Relaxed structures: Fm-3m Au(100) on P4/nmm LaSF(001)

10 cells of Au(100) on 5 of LaSF(001), with [021] along [120]; the film is strained by −1.8% and −1.8% in the plane and +2.7% along its normal. The learned potential PET-MAD placed the film on the substrate, for up to three pairs of terminations. DFT then relaxed up to 6 Å on each side of the interface, with the rest of the substrate held and the rest of the film rigid, and the same atoms of each slab alone.

The interface (Au60F30La30S30), relaxed in r2SCAN+rVV10:
150
Lattice="4.0386 8.0772 0 -8.0772 4.0386 0 0 0 44.8" pbc="T T F"
S -6.056 4.04 6.529
S -2.017 4.04 6.529
S -6.056 8.078 6.529
S -2.017 8.078 6.529
S 2.022 8.078 6.529
La 0.004 2.014 7.425
La -4.034 6.053 7.425
La 0.004 6.053 7.425
La -4.034 10.092 7.425
La 0.004 10.092 7.425
F -2.017 2.016 9.04
F -4.033 4.034 9.042
F 0.006 4.034 9.042
F -6.055 6.054 9.04
F -2.017 6.054 9.04
F 2.022 6.054 9.04
F -4.033 8.072 9.042
F 0.006 8.072 9.042
F -2.017 10.093 9.04
F -4.033 12.111 9.042
La -6.056 4.037 10.646
La -2.017 4.037 10.646
La -6.056 8.076 10.646
La -2.017 8.076 10.646
La 2.022 8.076 10.646
S -4.039 2.019 11.47
S 0 2.019 11.47
S -4.039 6.058 11.47
S 0 6.058 11.47
S -4.039 10.097 11.47
S -6.058 4.039 13.575
S -2.019 4.039 13.575
S 2.019 4.039 13.575
S -2.019 8.077 13.575
S 2.019 8.077 13.575
La -4.039 2.019 14.397
La 0 2.019 14.397
La -4.039 6.058 14.397
La 0 6.058 14.397
La -4.039 10.097 14.397
F 0 0 15.989
F -2.019 2.019 15.989
F -4.039 4.039 15.989
F 0 4.039 15.989
F -6.058 6.058 15.989
F -2.019 6.058 15.989
F 2.019 6.058 15.989
F -4.039 8.077 15.989
F 0 8.077 15.989
F -2.019 10.096 15.989
La -6.058 4.039 17.58
La -2.019 4.039 17.58
La 2.019 4.039 17.58
La -2.019 8.077 17.58
La 2.019 8.077 17.58
S -4.039 2.019 18.402
S 0 2.019 18.402
S -4.039 6.058 18.402
S 0 6.058 18.402
S -4.039 10.097 18.402
S -6.058 4.039 20.508
S -2.019 4.039 20.508
S 2.019 4.039 20.508
S -2.019 8.077 20.508
S 2.019 8.077 20.508
La -4.041 2.022 21.333
La 0.004 2.017 21.333
La -4.04 6.054 21.333
La 0 6.058 21.325
La -4.035 10.1 21.333
F -2.018 2.02 22.896
F 0.006 4.031 22.896
F -2.027 6.056 22.901
F 2.027 6.06 22.894
F -4.033 8.076 22.896
F 0.002 8.085 22.899
F -8.053 4.046 22.965
F -4.052 4.031 22.968
F -6.048 6.04 22.965
F -2.024 10.115 22.968
La -2.023 4.037 24.506
La -6.051 8.069 24.502
La -2.016 8.086 24.508
La 2.032 8.079 24.503
La -6.052 4.038 24.625
S 0.008 6.057 25.205
S -0.045 2.068 25.32
S -3.987 6.112 25.33
S -4.085 10.044 25.318
S 0.062 10.047 25.328
Au -0.431 3.192 27.602
Au 0.047 6.041 27.634
Au -2.801 6.504 27.605
Au 0.516 8.886 27.605
Au -5.184 9.596 27.602
Au -3.198 3.698 27.7
Au -5.698 6.83 27.695
Au 3.278 8.375 27.702
Au -2.299 9.267 27.706
Au -6.022 4.011 27.752
Au 1.269 4.447 29.733
Au -1.544 4.807 29.738
Au 1.629 7.26 29.74
Au -1.184 7.62 29.745
Au -1.977 1.995 29.8
Au -4.389 5.236 29.834
Au -7.238 5.644 29.834
Au -3.999 8.052 29.8
Au -0.755 10.464 29.836
Au -3.606 10.868 29.836
Au -0.353 3.223 31.919
Au -3.179 3.603 31.939
Au -6.017 4.014 31.945
Au 0.041 6.031 31.905
Au -2.77 6.427 31.921
Au -5.607 6.851 31.938
Au 3.262 8.463 31.938
Au 0.436 8.843 31.922
Au -2.389 9.253 31.939
Au -5.227 9.676 31.92
Au -1.979 1.992 34.056
Au 1.252 4.416 34.056
Au -1.576 4.82 34.056
Au -4.402 5.223 34.056
Au -7.229 5.627 34.056
Au 1.655 7.243 34.056
Au -1.172 7.647 34.056
Au -3.999 8.05 34.056
Au -0.768 10.474 34.056
Au -3.595 10.877 34.056
Au -0.367 3.197 36.182
Au -3.194 3.6 36.182
Au -6.021 4.004 36.182
Au 0.037 6.024 36.182
Au -2.79 6.427 36.182
Au -5.617 6.831 36.182
Au 3.268 8.447 36.182
Au 0.441 8.851 36.182
Au -2.386 9.255 36.182
Au -5.213 9.658 36.182
Au -1.981 1.986 38.295
Au 1.25 4.409 38.295
Au -1.577 4.813 38.295
Au -4.404 5.217 38.295
Au -7.231 5.62 38.295
Au 1.654 7.236 38.295
Au -1.173 7.64 38.295
Au -4 8.044 38.295
Au -0.769 10.467 38.295
Au -3.596 10.871 38.295

The strained slab of Fm-3m Au(100) alone (Au60), relaxed in r2SCAN+rVV10:
60
Lattice="4.0386 8.0772 0 -8.0772 4.0386 0 0 0 24" pbc="T T F"
Au -0.361 3.194 6.734
Au -3.188 3.598 6.734
Au -6.015 4.001 6.734
Au 0.043 6.021 6.734
Au -2.784 6.424 6.733
Au -5.612 6.828 6.734
Au 3.274 8.444 6.734
Au 0.447 8.848 6.734
Au -2.38 9.251 6.734
Au -5.208 9.655 6.734
Au -1.98 1.984 8.812
Au 1.251 4.407 8.811
Au -1.576 4.811 8.811
Au -4.403 5.214 8.812
Au -7.23 5.618 8.811
Au 1.656 7.234 8.812
Au -1.171 7.638 8.81
Au -3.999 8.041 8.81
Au -0.768 10.464 8.811
Au -3.595 10.868 8.81
Au -0.367 3.2 10.932
Au -3.195 3.603 10.932
Au -6.022 4.006 10.932
Au 0.036 6.027 10.932
Au -2.791 6.43 10.931
Au -5.618 6.834 10.932
Au 3.267 8.45 10.932
Au 0.44 8.854 10.932
Au -2.387 9.257 10.931
Au -5.214 9.661 10.932
Au -1.986 1.991 13.057
Au 1.245 4.414 13.057
Au -1.582 4.818 13.057
Au -4.409 5.222 13.057
Au -7.236 5.626 13.057
Au 1.649 7.241 13.057
Au -1.178 7.645 13.057
Au -4.005 8.049 13.057
Au -0.774 10.472 13.057
Au -3.601 10.876 13.057
Au -0.374 3.195 15.184
Au -3.201 3.599 15.184
Au -6.028 4.003 15.184
Au 0.03 6.022 15.184
Au -2.797 6.426 15.184
Au -5.624 6.83 15.184
Au 3.261 8.445 15.184
Au 0.434 8.849 15.184
Au -2.393 9.253 15.184
Au -5.22 9.657 15.184
Au -1.987 1.984 17.296
Au 1.244 4.407 17.296
Au -1.583 4.811 17.296
Au -4.41 5.215 17.296
Au -7.237 5.619 17.296
Au 1.648 7.234 17.296
Au -1.179 7.638 17.296
Au -4.006 8.042 17.296
Au -0.776 10.465 17.296
Au -3.603 10.869 17.296
